Relaxed structures from a DFT study of interstitial H at the Si core of the basal 90° Shockley partial in SiC (P63mc)

They can include metastable forms and reference structures, such as a clean host or a free molecule. Learned potentials proposed many of the starting structures, and made any amorphous part.

The defect in the dipole's cell (C448HSi448, charge +3), relaxed in r2SCAN:
897
Lattice="19.5527 -20.1928 -1.5565 17.7566 20.1928 1.5522 0 0 12.3107" pbc="T T T"
Si 8.974 -2.385 -0.184
C 8.889 -5.503 -0.063
C 17.579 -17.964 -0.016
Si 19.379 -17.339 -0.011
C 19.455 -15.448 -0.012
Si 15.948 -14.786 -0.014
Si 21.248 -14.824 -0.012
C 15.97 -12.902 -0.014
C 21.284 -12.922 -0.013
Si 14.21 -12.266 -0.013
Si 19.515 -12.287 -0.012
Si 24.854 -12.315 -0.019
C 14.205 -10.399 -0.014
C 19.52 -10.396 -0.011
C 24.865 -10.401 -0.013
Si 12.43 -9.785 -0.016
Si 17.743 -9.764 -0.011
Si 23.083 -9.763 -0.011
Si 28.433 -9.768 -0.015
C 12.411 -7.915 -0.02
C 17.72 -7.872 -0.009
C 23.074 -7.848 -0.006
C 28.441 -7.832 -0.009
Si 8.883 -7.349 -0.036
Si 14.17 -7.28 -0.012
Si 19.488 -7.244 -0.007
Si 24.855 -7.214 -0.006
Si 30.233 -7.211 -0.015
C 14.13 -5.405 -0.007
C 19.436 -5.352 -0.003
C 24.827 -5.294 0.001
C 30.254 -5.278 -0.018
Si 10.644 -4.885 -0.018
Si 5.409 -4.811 -0.022
Si 15.872 -4.748 -0.003
Si 21.197 -4.715 -0.003
Si 26.615 -4.651 0.022
Si 32.082 -4.695 -0.012
C 10.653 -3.055 -0.007
C 5.49 -2.926 -0.019
C 15.774 -2.857 0.006
C 21.089 -2.814 -0.001
C 32.154 -2.78 -0.018
Si 13.986 -2.253 0.007
Si 3.791 -2.238 0.01
Si 19.261 -2.203 0.002
Si 24.669 -2.167 0.028
Si 30.372 -2.126 -0.026
C 13.787 -0.366 0.031
C 19.065 -0.315 0.007
C 24.37 -0.262 0.017
C 36.008 -0.303 -0.007
C 26.561 -2.705 0.066
C 4.054 -0.346 0.07
Si 5.934 0.243 0.122
Si 11.99 0.23 0.073
Si 27.399 0.573 0.126
Si 9.406 0.205 1.203
C 8.072 -3.027 1.363
C 8.969 2.095 1.414
C 20.232 -17.98 1.531
C 22.12 -15.467 1.528
C 16.805 -15.432 1.523
Si 23.923 -14.853 1.522
Si 18.589 -14.806 1.525
C 13.326 -12.879 1.525
C 18.623 -12.912 1.526
C 23.954 -12.941 1.522
Si 16.86 -12.277 1.526
Si 22.18 -12.299 1.526
C 11.549 -10.409 1.523
C 16.86 -10.397 1.526
C 22.19 -10.396 1.528
C 27.54 -10.41 1.523
Si 9.773 -9.802 1.521
Si 15.085 -9.772 1.526
Si 20.408 -9.765 1.529
Si 25.76 -9.763 1.526
C 9.764 -7.942 1.51
C 15.063 -7.892 1.526
C 20.39 -7.864 1.532
C 25.76 -7.836 1.532
Si 11.529 -7.321 1.525
Si 16.823 -7.256 1.53
Si 22.164 -7.235 1.533
Si 27.546 -7.202 1.535
C 6.256 -5.456 1.515
C 11.509 -5.463 1.53
C 16.772 -5.371 1.535
C 22.117 -5.335 1.537
C 27.549 -5.269 1.545
Si 8.029 -4.875 1.457
Si 13.241 -4.785 1.531
Si 18.524 -4.729 1.537
Si 23.886 -4.697 1.54
Si 29.371 -4.657 1.533
C 2.887 -2.871 1.54
C 13.168 -2.895 1.545
C 18.414 -2.834 1.541
C 23.779 -2.79 1.544
C 29.418 -2.727 1.531
Si 6.373 -2.357 1.526
Si 11.395 -2.309 1.528
Si 16.607 -2.217 1.547
Si 21.934 -2.192 1.543
Si 33.117 -2.18 1.527
C 1.343 -0.317 1.549
C 21.707 -0.297 1.544
C 33.364 -0.283 1.51
Si 19.883 0.33 1.548
Si 35.178 0.339 1.527
Si 29.936 0.457 1.512
C 3.354 2.194 1.55
C 19.731 2.22 1.548
C 30.076 2.313 1.545
Si 5.186 2.796 1.544
Si 10.753 2.757 1.517
Si 16.151 2.823 1.55
Si 31.877 2.915 1.539
C 5.25 4.697 1.535
C 10.689 4.66 1.532
C 16.069 4.713 1.545
C 21.399 4.75 1.548
C 31.921 4.787 1.537
Si 7.058 5.305 1.509
Si 12.469 5.315 1.541
Si 17.835 5.358 1.546
Si 28.431 5.467 1.543
C 7.078 7.229 1.527
C 12.445 7.227 1.542
C 17.799 7.251 1.544
C 23.121 7.279 1.545
C 28.426 7.32 1.537
Si 10.655 7.851 1.539
Si 16.011 7.871 1.544
Si 21.34 7.891 1.544
Si 26.652 7.924 1.543
C 10.658 9.773 1.542
C 16.007 9.766 1.544
C 21.33 9.765 1.542
C 26.644 9.777 1.535
Si 14.229 10.401 1.544
Si 19.557 10.398 1.543
Si 24.867 10.388 1.539
C 14.25 12.311 1.546
C 19.572 12.287 1.544
C 24.866 12.251 1.534
Si 16.041 12.928 1.546
Si 21.347 12.9 1.541
C 16.094 14.825 1.548
C 21.389 14.781 1.542
Si 17.893 15.449 1.548
Si 27.598 -2.133 1.584
C 11.157 -0.42 1.595
C 16.396 -0.331 1.563
Si 3.156 0.302 1.567
Si 14.568 0.286 1.587
Si 24.891 0.535 1.558
C 14.384 2.178 1.553
C 24.95 2.338 1.56
Si 21.462 2.877 1.551
Si 26.692 2.984 1.606
C 26.67 4.825 1.557
Si 23.143 5.408 1.551
C 18.002 17.347 1.554
Si 16.258 17.993 1.551
C 27.908 -0.223 1.667
C 6.746 -0.522 1.758
C 8.278 -0.527 2.472
Si 8.808 -2.356 2.906
Si 8.882 -7.336 3.044
C 8.878 -5.479 3.02
Si 10.617 -4.829 3.05
C 30.763 -0.245 2.993
Si 32.551 0.371 3.041
Si 7.944 2.718 2.972
C 7.956 4.641 3.027
C 17.571 -17.964 3.06
Si 19.372 -17.34 3.066
C 19.452 -15.448 3.065
Si 15.954 -14.777 3.064
Si 21.245 -14.823 3.065
C 15.976 -12.897 3.065
C 21.282 -12.921 3.064
Si 14.212 -12.27 3.066
Si 19.513 -12.288 3.066
Si 24.856 -12.317 3.059
C 14.207 -10.402 3.065
C 19.519 -10.397 3.067
C 24.866 -10.402 3.065
Si 12.433 -9.79 3.062
Si 17.742 -9.766 3.067
Si 23.083 -9.764 3.067
Si 28.433 -9.768 3.065
C 12.418 -7.925 3.059
C 17.719 -7.874 3.069
C 23.074 -7.849 3.071
C 28.44 -7.832 3.074
Si 14.172 -7.281 3.063
Si 19.486 -7.245 3.071
Si 24.854 -7.215 3.072
Si 30.232 -7.211 3.074
C 14.133 -5.405 3.066
C 19.434 -5.353 3.076
C 24.826 -5.297 3.076
C 30.254 -5.281 3.08
Si 5.41 -4.817 3.064
Si 15.872 -4.746 3.074
Si 21.195 -4.717 3.077
Si 32.084 -4.699 3.072
Si 26.612 -4.645 3.078
C 5.496 -2.94 3.072
C 10.575 -2.936 3.058
C 15.772 -2.853 3.083
C 21.082 -2.818 3.08
C 32.164 -2.794 3.073
C 26.555 -2.7 3.078
Si 3.786 -2.248 3.08
Si 13.978 -2.247 3.089
Si 19.257 -2.203 3.082
Si 24.666 -2.165 3.068
Si 30.393 -2.123 3.066
C 3.973 -0.35 3.109
C 13.702 -0.365 3.144
C 19.052 -0.316 3.081
C 24.373 -0.271 3.071
C 36 -0.303 3.074
Si 5.768 0.24 3.146
Si 0.511 0.322 3.092
Si 17.242 0.312 3.091
Si 22.493 0.365 3.088
C 6.07 2.131 3.067
C 11.664 2.12 3.088
C 17.073 2.205 3.086
C 22.36 2.246 3.089
C 32.703 2.257 3.068
C 27.535 2.382 3.144
Si 2.493 2.83 3.091
Si 13.453 2.783 3.093
Si 18.82 2.847 3.085
Si 24.071 2.933 3.129
Si 34.492 2.876 3.072
Si 29.284 3.02 3.096
C 13.379 4.682 3.083
C 18.743 4.731 3.084
C 24.038 4.79 3.094
C 29.302 4.857 3.077
Si 9.76 5.277 3.066
Si 15.156 5.336 3.085
Si 20.495 5.38 3.086
Si 25.786 5.447 3.099
Si 31.077 5.448 3.079
C 9.759 7.208 3.076
C 15.123 7.24 3.083
C 20.464 7.263 3.083
C 25.773 7.305 3.082
Si 7.979 7.858 3.07
Si 13.333 7.86 3.083
Si 18.681 7.881 3.083
Si 23.994 7.908 3.082
Si 29.313 7.927 3.079
C 13.332 9.769 3.083
C 18.673 9.766 3.082
C 23.985 9.769 3.078
Si 11.553 10.416 3.082
Si 16.898 10.4 3.083
Si 22.211 10.393 3.08
C 11.567 12.346 3.085
C 16.918 12.299 3.084
C 22.217 12.27 3.08
Si 13.367 12.949 3.084
Si 18.7 12.918 3.084
Si 23.99 12.871 3.073
C 18.753 14.808 3.086
C 13.408 14.855 3.085
Si 20.54 15.428 3.084
Si 15.224 15.464 3.086
C 15.322 17.367 3.087
Si 18.913 17.979 3.093
Si 11.82 0.221 3.19
Si 27.845 0.582 3.456
Si 8.341 0.213 4.294
C 8.058 -3.006 4.496
Si 29.955 0.539 4.475
C 8.798 2.081 4.503
C 20.23 -17.979 4.603
C 22.119 -15.465 4.602
C 16.804 -15.434 4.602
Si 23.922 -14.852 4.596
Si 18.589 -14.807 4.604
C 13.323 -12.888 4.603
C 18.623 -12.913 4.605
C 23.953 -12.94 4.597
Si 16.86 -12.277 4.605
Si 22.18 -12.298 4.602
C 11.55 -10.408 4.601
C 16.859 -10.397 4.606
C 22.19 -10.396 4.606
C 27.539 -10.412 4.6
Si 9.773 -9.803 4.596
Si 15.085 -9.771 4.604
Si 20.409 -9.764 4.606
Si 25.76 -9.763 4.604
C 9.765 -7.944 4.582
C 15.062 -7.89 4.605
C 20.391 -7.862 4.61
C 25.759 -7.834 4.61
Si 11.528 -7.319 4.589
Si 16.822 -7.255 4.608
Si 22.166 -7.232 4.611
Si 27.542 -7.193 4.614
C 6.257 -5.462 4.597
C 11.507 -5.457 4.583
C 16.771 -5.37 4.612
C 22.121 -5.33 4.615
C 27.53 -5.249 4.625
Si 8.021 -4.866 4.556
Si 13.247 -4.796 4.605
Si 18.523 -4.729 4.615
Si 23.895 -4.688 4.618
Si 29.334 -4.618 4.609
C 2.89 -2.865 4.62
C 13.183 -2.917 4.617
C 18.413 -2.834 4.621
C 23.802 -2.779 4.617
C 29.325 -2.629 4.603
Si 11.415 -2.363 4.628
Si 6.377 -2.298 4.609
Si 16.608 -2.217 4.623
Si 21.938 -2.187 4.618
Si 33.122 -2.179 4.603
C 1.359 -0.318 4.639
C 16.409 -0.331 4.63
C 21.682 -0.301 4.609
C 33.338 -0.281 4.591
Si 14.594 0.288 4.645
Si 19.874 0.33 4.618
Si 35.158 0.34 4.608
Si 25.095 0.388 4.643
C 3.369 2.188 4.633
C 14.4 2.181 4.626
C 19.721 2.22 4.623
C 24.96 2.281 4.643
C 30.138 2.384 4.612
Si 10.684 2.684 4.601
Si 5.206 2.781 4.627
Si 16.159 2.826 4.626
Si 21.453 2.873 4.629
Si 31.896 2.942 4.612
C 10.656 4.619 4.612
C 5.257 4.686 4.615
C 16.074 4.715 4.623
C 21.395 4.751 4.623
C 26.664 4.835 4.641
C 31.939 4.808 4.613
Si 7.066 5.291 4.588
Si 12.452 5.295 4.618
Si 17.837 5.359 4.623
Si 23.137 5.421 4.626
Si 28.428 5.46 4.627
C 7.081 7.221 4.605
C 12.437 7.216 4.619
C 17.801 7.252 4.622
C 23.118 7.288 4.62
C 28.427 7.319 4.619
Si 10.653 7.851 4.615
Si 16.013 7.871 4.621
Si 21.338 7.894 4.621
Si 26.652 7.922 4.621
C 10.658 9.773 4.619
C 16.007 9.767 4.621
C 21.328 9.767 4.62
C 26.643 9.775 4.612
Si 14.23 10.404 4.621
Si 19.556 10.398 4.621
Si 24.868 10.389 4.615
C 14.25 12.314 4.622
C 19.571 12.287 4.622
C 24.867 12.255 4.611
Si 16.041 12.929 4.623
Si 21.346 12.899 4.619
C 16.093 14.826 4.624
C 21.388 14.779 4.621
Si 17.893 15.45 4.625
C 18.001 17.35 4.631
Si 16.254 17.993 4.628
Si 27.379 -2.084 4.667
C 6.594 -0.403 4.688
Si 3.183 0.297 4.666
Si 26.665 2.987 4.67
C 11.027 -0.533 4.838
C 26.869 -0.24 4.785
C 9.485 -0.554 5.514
Si 8.974 -2.385 5.971
C 17.581 -17.965 6.135
Si 19.378 -17.34 6.142
C 19.456 -15.449 6.142
Si 15.947 -14.788 6.14
Si 21.248 -14.824 6.143
C 15.97 -12.903 6.142
C 21.284 -12.922 6.142
Si 14.209 -12.269 6.14
Si 19.515 -12.287 6.143
Si 24.854 -12.315 6.136
C 14.204 -10.4 6.142
C 19.52 -10.396 6.145
C 24.865 -10.401 6.142
Si 12.43 -9.784 6.139
Si 17.743 -9.764 6.144
Si 23.083 -9.762 6.145
Si 28.433 -9.769 6.14
C 12.411 -7.914 6.136
C 17.72 -7.873 6.146
C 23.074 -7.848 6.149
C 28.441 -7.834 6.146
Si 8.882 -7.349 6.119
Si 14.17 -7.279 6.144
Si 19.487 -7.244 6.149
Si 30.234 -7.214 6.138
C 8.889 -5.503 6.092
C 14.13 -5.404 6.149
C 30.257 -5.288 6.133
Si 10.644 -4.885 6.137
Si 5.409 -4.811 6.134
Si 32.081 -4.696 6.141
C 10.653 -3.055 6.148
C 5.49 -2.926 6.136
C 32.156 -2.784 6.134
Si 30.375 -2.119 6.121
C 24.225 -0.269 6.131
C 36.004 -0.304 6.141
C 30.633 -0.22 6.072
Si 32.502 0.376 6.114
C 11.691 2.122 6.144
C 32.699 2.257 6.146
Si 7.955 2.722 6.091
C 7.959 4.644 6.126
Si 9.76 5.281 6.146
Si 7.979 7.858 6.147
Si 24.855 -7.211 6.15
C 19.435 -5.352 6.153
C 24.826 -5.292 6.158
Si 15.873 -4.747 6.153
Si 21.196 -4.714 6.155
Si 26.613 -4.638 6.184
C 15.776 -2.856 6.162
C 21.084 -2.815 6.158
C 26.559 -2.69 6.238
Si 13.988 -2.253 6.163
Si 3.791 -2.238 6.165
Si 19.259 -2.201 6.16
Si 24.635 -2.132 6.181
C 13.789 -0.366 6.188
C 4.054 -0.346 6.225
C 19.055 -0.314 6.167
Si 11.992 0.23 6.229
Si 0.502 0.323 6.162
Si 17.236 0.312 6.175
Si 22.476 0.352 6.152
C 6.1 2.14 6.183
C 17.07 2.204 6.168
C 22.345 2.245 6.16
C 27.517 2.355 6.211
Si 2.489 2.833 6.165
Si 13.465 2.795 6.157
Si 18.819 2.844 6.166
Si 24.053 2.945 6.16
Si 34.49 2.872 6.152
Si 29.273 2.959 6.162
C 13.384 4.689 6.158
C 18.743 4.729 6.163
C 24.029 4.805 6.157
C 29.295 4.821 6.161
Si 15.159 5.339 6.16
Si 20.496 5.378 6.164
Si 31.069 5.434 6.154
Si 25.777 5.457 6.17
C 9.76 7.21 6.153
C 15.125 7.241 6.16
C 20.465 7.263 6.161
C 25.77 7.314 6.161
Si 13.334 7.859 6.157
Si 18.681 7.881 6.161
Si 23.992 7.911 6.16
Si 29.314 7.929 6.156
C 13.334 9.767 6.158
C 18.672 9.766 6.16
C 23.983 9.771 6.155
Si 11.555 10.411 6.158
Si 16.898 10.4 6.161
Si 22.21 10.394 6.158
C 11.572 12.335 6.161
C 16.918 12.299 6.161
C 22.217 12.27 6.157
Si 13.369 12.946 6.162
Si 18.7 12.919 6.161
Si 23.991 12.869 6.152
C 18.752 14.809 6.163
C 13.413 14.851 6.164
Si 20.54 15.43 6.162
Si 15.225 15.464 6.164
C 15.326 17.367 6.165
Si 18.914 17.979 6.173
Si 5.935 0.243 6.278
Si 27.163 0.546 6.489
Si 9.406 0.205 7.358
C 8.072 -3.027 7.518
Si 8.029 -4.875 7.612
C 33.361 -0.284 7.641
Si 25.066 0.543 7.566
C 8.97 2.095 7.569
C 20.232 -17.98 7.685
C 22.121 -15.466 7.683
C 16.808 -15.43 7.678
Si 23.923 -14.853 7.677
Si 18.592 -14.804 7.68
C 13.324 -12.883 7.68
C 18.624 -12.911 7.681
C 23.954 -12.941 7.677
Si 16.86 -12.276 7.679
Si 22.18 -12.298 7.681
C 11.549 -10.408 7.679
C 16.86 -10.396 7.682
C 22.19 -10.396 7.683
C 27.54 -10.411 7.678
Si 9.773 -9.801 7.676
Si 15.086 -9.772 7.681
Si 20.408 -9.764 7.684
Si 25.76 -9.763 7.682
C 9.764 -7.941 7.665
C 15.063 -7.892 7.681
C 20.39 -7.863 7.687
C 25.761 -7.835 7.687
Si 11.529 -7.321 7.681
Si 16.823 -7.256 7.686
Si 22.164 -7.233 7.688
Si 27.548 -7.201 7.689
C 6.256 -5.455 7.671
C 11.509 -5.463 7.685
C 16.772 -5.37 7.691
C 22.117 -5.333 7.693
C 27.556 -5.272 7.699
Si 13.241 -4.785 7.687
Si 18.524 -4.728 7.693
Si 23.887 -4.688 7.695
Si 29.384 -4.668 7.686
C 2.886 -2.871 7.696
C 13.168 -2.895 7.7
C 18.415 -2.833 7.701
C 23.774 -2.786 7.703
C 29.452 -2.758 7.685
Si 6.373 -2.357 7.681
Si 11.395 -2.309 7.683
Si 16.608 -2.217 7.704
Si 21.932 -2.182 7.7
Si 33.12 -2.181 7.675
Si 27.655 -2.131 7.74
C 1.341 -0.317 7.702
C 16.399 -0.331 7.724
C 21.693 -0.295 7.705
Si 3.154 0.302 7.721
Si 14.57 0.286 7.745
Si 19.888 0.33 7.708
Si 35.172 0.338 7.672
Si 29.943 0.411 7.664
C 3.353 2.194 7.705
C 14.385 2.178 7.71
C 19.726 2.22 7.705
C 30.089 2.29 7.696
C 24.912 2.391 7.706
Si 5.185 2.796 7.699
Si 10.754 2.757 7.672
Si 16.152 2.823 7.707
Si 21.46 2.872 7.7
Si 31.874 2.905 7.686
Si 26.651 3.021 7.718
C 5.25 4.697 7.691
C 10.689 4.66 7.688
C 16.07 4.713 7.701
C 21.398 4.75 7.703
C 31.922 4.782 7.692
C 26.666 4.856 7.718
Si 7.058 5.305 7.664
Si 12.47 5.315 7.697
Si 17.836 5.358 7.702
Si 23.14 5.414 7.704
Si 28.429 5.468 7.693
C 7.078 7.228 7.682
C 12.445 7.227 7.697
C 17.8 7.251 7.7
C 23.12 7.285 7.7
C 28.428 7.324 7.694
Si 10.655 7.851 7.694
Si 16.012 7.871 7.7
Si 21.339 7.893 7.7
Si 26.652 7.926 7.698
C 10.658 9.773 7.697
C 16.007 9.766 7.699
C 21.329 9.766 7.698
C 26.644 9.779 7.691
Si 14.229 10.401 7.699
Si 19.557 10.398 7.699
Si 24.866 10.388 7.694
C 14.25 12.311 7.701
C 19.571 12.288 7.699
C 24.866 12.251 7.689
Si 16.041 12.928 7.701
Si 21.347 12.901 7.697
C 16.093 14.825 7.702
C 21.389 14.781 7.698
Si 17.893 15.449 7.703
C 18.001 17.347 7.708
Si 16.256 17.992 7.703
C 11.157 -0.42 7.75
C 28.164 -0.253 7.843
C 6.746 -0.522 7.913
C 8.277 -0.527 8.627
Si 8.808 -2.356 9.061
Si 7.944 2.718 9.127
C 17.577 -17.962 9.217
Si 19.377 -17.338 9.222
C 19.454 -15.447 9.22
Si 15.961 -14.772 9.217
Si 21.246 -14.822 9.22
C 15.977 -12.894 9.22
C 21.282 -12.921 9.22
Si 14.212 -12.269 9.219
Si 19.514 -12.287 9.221
Si 24.856 -12.317 9.214
C 14.206 -10.402 9.22
C 19.52 -10.395 9.223
C 24.866 -10.402 9.22
Si 12.433 -9.789 9.218
Si 17.743 -9.765 9.222
Si 23.084 -9.763 9.222
Si 28.433 -9.768 9.219
C 12.418 -7.925 9.214
C 17.719 -7.873 9.224
C 23.075 -7.848 9.226
C 28.442 -7.834 9.228
Si 8.882 -7.336 9.2
Si 14.173 -7.28 9.219
Si 19.487 -7.244 9.226
Si 24.856 -7.212 9.226
Si 30.235 -7.215 9.23
C 8.878 -5.479 9.175
C 14.133 -5.405 9.222
C 19.435 -5.352 9.232
C 24.83 -5.293 9.229
C 30.261 -5.287 9.238
Si 5.409 -4.817 9.22
Si 10.617 -4.829 9.205
Si 15.872 -4.746 9.23
Si 21.196 -4.714 9.233
Si 32.09 -4.703 9.227
Si 26.618 -4.644 9.224
C 5.495 -2.94 9.228
C 10.575 -2.936 9.213
C 15.771 -2.853 9.239
C 21.086 -2.815 9.241
C 32.178 -2.799 9.231
C 26.571 -2.698 9.219
Si 3.785 -2.248 9.235
Si 13.978 -2.247 9.245
Si 19.262 -2.203 9.241
Si 24.679 -2.136 9.205
Si 30.415 -2.126 9.221
C 19.065 -0.316 9.247
C 35.997 -0.302 9.226
C 24.414 -0.239 9.174
C 30.822 -0.24 9.161
Si 0.509 0.322 9.246
Si 22.55 0.366 9.211
Si 32.599 0.367 9.185
C 6.069 2.131 9.222
C 11.664 2.121 9.244
C 17.075 2.205 9.245
C 22.357 2.248 9.243
C 32.717 2.259 9.221
Si 2.493 2.831 9.246
Si 13.453 2.783 9.248
Si 18.823 2.846 9.241
Si 24.059 2.946 9.247
Si 34.502 2.878 9.224
Si 29.296 2.999 9.217
C 7.955 4.641 9.182
C 13.379 4.682 9.238
C 18.744 4.73 9.241
C 29.298 4.84 9.231
Si 9.76 5.277 9.221
Si 15.156 5.336 9.241
Si 20.497 5.379 9.24
Si 31.076 5.444 9.228
Si 25.777 5.461 9.249
C 9.759 7.208 9.231
C 15.123 7.24 9.239
C 20.465 7.263 9.239
C 25.771 7.315 9.241
Si 7.979 7.858 9.225
Si 13.333 7.859 9.238
Si 18.681 7.881 9.239
Si 23.992 7.911 9.239
Si 29.313 7.929 9.232
C 13.332 9.768 9.239
C 18.673 9.766 9.238
C 23.983 9.771 9.234
Si 11.554 10.415 9.237
Si 16.898 10.4 9.238
Si 22.209 10.394 9.236
C 11.567 12.344 9.24
C 16.918 12.299 9.239
C 22.217 12.271 9.235
Si 13.367 12.947 9.238
Si 18.7 12.919 9.239
Si 23.99 12.871 9.228
C 18.752 14.808 9.241
C 13.409 14.853 9.239
Si 20.539 15.428 9.239
Si 15.224 15.464 9.241
C 15.325 17.366 9.241
Si 18.911 17.979 9.248
C 13.702 -0.365 9.3
C 3.971 -0.35 9.264
Si 5.767 0.24 9.301
Si 11.82 0.221 9.345
Si 17.249 0.313 9.253
C 27.524 2.378 9.273
C 24.032 4.805 9.254
Si 27.621 0.573 9.375
Si 8.34 0.214 10.449
H 28.8 0.312 10.381
C 9.765 -7.944 10.738
Si 11.528 -7.318 10.744
C 11.507 -5.457 10.738
Si 8.02 -4.866 10.711
C 8.057 -3.006 10.652
Si 30.234 0.571 10.672
C 8.797 2.081 10.659
Si 7.066 5.292 10.744
C 20.231 -17.978 10.76
C 22.12 -15.464 10.758
C 16.806 -15.43 10.758
Si 23.922 -14.851 10.752
Si 18.592 -14.805 10.76
C 13.323 -12.885 10.758
C 18.623 -12.912 10.76
C 23.954 -12.94 10.753
Si 16.861 -12.276 10.76
Si 22.18 -12.298 10.758
C 11.549 -10.409 10.756
C 16.86 -10.396 10.761
C 22.19 -10.396 10.761
C 27.539 -10.411 10.755
Si 9.773 -9.802 10.752
Si 15.085 -9.77 10.759
Si 20.409 -9.763 10.762
Si 25.76 -9.763 10.759
C 15.062 -7.889 10.76
C 20.393 -7.86 10.765
C 25.76 -7.834 10.765
Si 16.823 -7.255 10.763
Si 22.168 -7.23 10.766
Si 27.544 -7.195 10.766
C 6.257 -5.462 10.752
C 16.771 -5.371 10.768
C 22.126 -5.326 10.77
C 27.534 -5.25 10.775
Si 13.247 -4.796 10.761
Si 18.523 -4.729 10.77
Si 23.901 -4.683 10.768
Si 29.339 -4.622 10.761
C 2.889 -2.865 10.776
C 13.182 -2.917 10.772
C 18.413 -2.835 10.777
C 23.82 -2.763 10.771
C 29.332 -2.621 10.756
Si 11.414 -2.363 10.783
Si 6.377 -2.298 10.764
Si 16.608 -2.218 10.778
Si 21.955 -2.188 10.773
Si 33.129 -2.18 10.762
Si 27.391 -2.114 10.801
C 6.594 -0.403 10.843
C 1.358 -0.317 10.794
C 16.41 -0.332 10.787
C 21.748 -0.296 10.767
C 33.357 -0.278 10.758
Si 3.183 0.298 10.821
Si 14.594 0.288 10.8
Si 19.899 0.333 10.778
Si 35.174 0.342 10.769
Si 25.1 0.409 10.758
C 3.368 2.188 10.789
C 14.401 2.181 10.782
C 19.73 2.22 10.783
C 24.963 2.29 10.782
C 30.152 2.389 10.76
Si 10.684 2.684 10.756
Si 5.205 2.781 10.783
Si 16.16 2.827 10.781
Si 21.46 2.873 10.777
Si 26.659 3.003 10.794
Si 31.924 2.961 10.759
C 10.656 4.62 10.767
C 5.257 4.686 10.771
C 16.074 4.715 10.778
C 21.398 4.75 10.781
C 26.666 4.839 10.789
C 31.943 4.815 10.768
Si 12.452 5.295 10.774
Si 17.838 5.359 10.779
Si 23.138 5.421 10.782
Si 28.429 5.463 10.773
C 7.081 7.221 10.76
C 12.437 7.216 10.774
C 17.801 7.252 10.778
C 23.118 7.288 10.78
C 28.427 7.318 10.772
Si 10.653 7.851 10.771
Si 16.013 7.871 10.777
Si 21.338 7.894 10.778
Si 26.652 7.924 10.776
C 10.658 9.773 10.774
C 16.007 9.767 10.777
C 21.328 9.767 10.775
C 26.644 9.776 10.769
Si 14.23 10.403 10.776
Si 19.556 10.398 10.777
Si 24.868 10.39 10.771
C 14.25 12.313 10.778
C 19.571 12.287 10.777
C 24.867 12.256 10.766
Si 16.041 12.929 10.778
Si 21.346 12.9 10.775
C 16.093 14.826 10.78
C 21.388 14.779 10.776
Si 17.893 15.45 10.781
C 18.001 17.35 10.786
Si 16.255 17.993 10.782
C 26.872 -0.244 10.866
C 11.026 -0.533 10.993
C 9.484 -0.554 11.669
Si 7.955 2.722 12.246
C 30.657 -0.219 12.267
Si 0.505 0.324 12.321
Si 17.238 0.312 12.327
Si 22.495 0.374 12.323
Si 32.558 0.384 12.299
C 6.1 2.14 12.339
C 11.691 2.122 12.299
C 17.072 2.204 12.323
C 22.363 2.25 12.322
C 32.703 2.265 12.305
C 27.53 2.361 12.335
Si 2.49 2.834 12.321
Si 13.465 2.795 12.311
Si 18.822 2.845 12.321
Si 24.073 2.939 12.301
Si 34.5 2.879 12.31
Si 29.301 2.985 12.314
C 7.959 4.644 12.282
C 13.383 4.689 12.313
C 18.743 4.729 12.319
C 24.039 4.792 12.32
C 29.296 4.829 12.31
Si 9.76 5.281 12.301
Si 15.159 5.34 12.315
Si 20.496 5.378 12.319
Si 31.075 5.442 12.309
Si 25.785 5.45 12.327
C 9.76 7.21 12.308
C 15.125 7.241 12.315
C 20.465 7.262 12.317
C 25.773 7.307 12.318
Si 7.979 7.858 12.302
Si 13.334 7.859 12.312
Si 18.681 7.881 12.317
Si 23.994 7.909 12.317
Si 29.312 7.929 12.31
C 13.334 9.767 12.314
C 18.673 9.766 12.316
C 23.985 9.769 12.311
Si 11.555 10.411 12.315
Si 16.898 10.4 12.316
Si 22.21 10.393 12.313
C 11.572 12.335 12.319
C 16.918 12.299 12.317
C 22.217 12.27 12.313
Si 13.37 12.945 12.319
Si 18.7 12.919 12.316
Si 23.991 12.869 12.307
C 18.752 14.809 12.318
C 13.414 14.851 12.322
Si 20.54 15.43 12.318
Si 15.227 15.463 12.32
C 15.33 17.366 12.323
Si 18.914 17.98 12.328
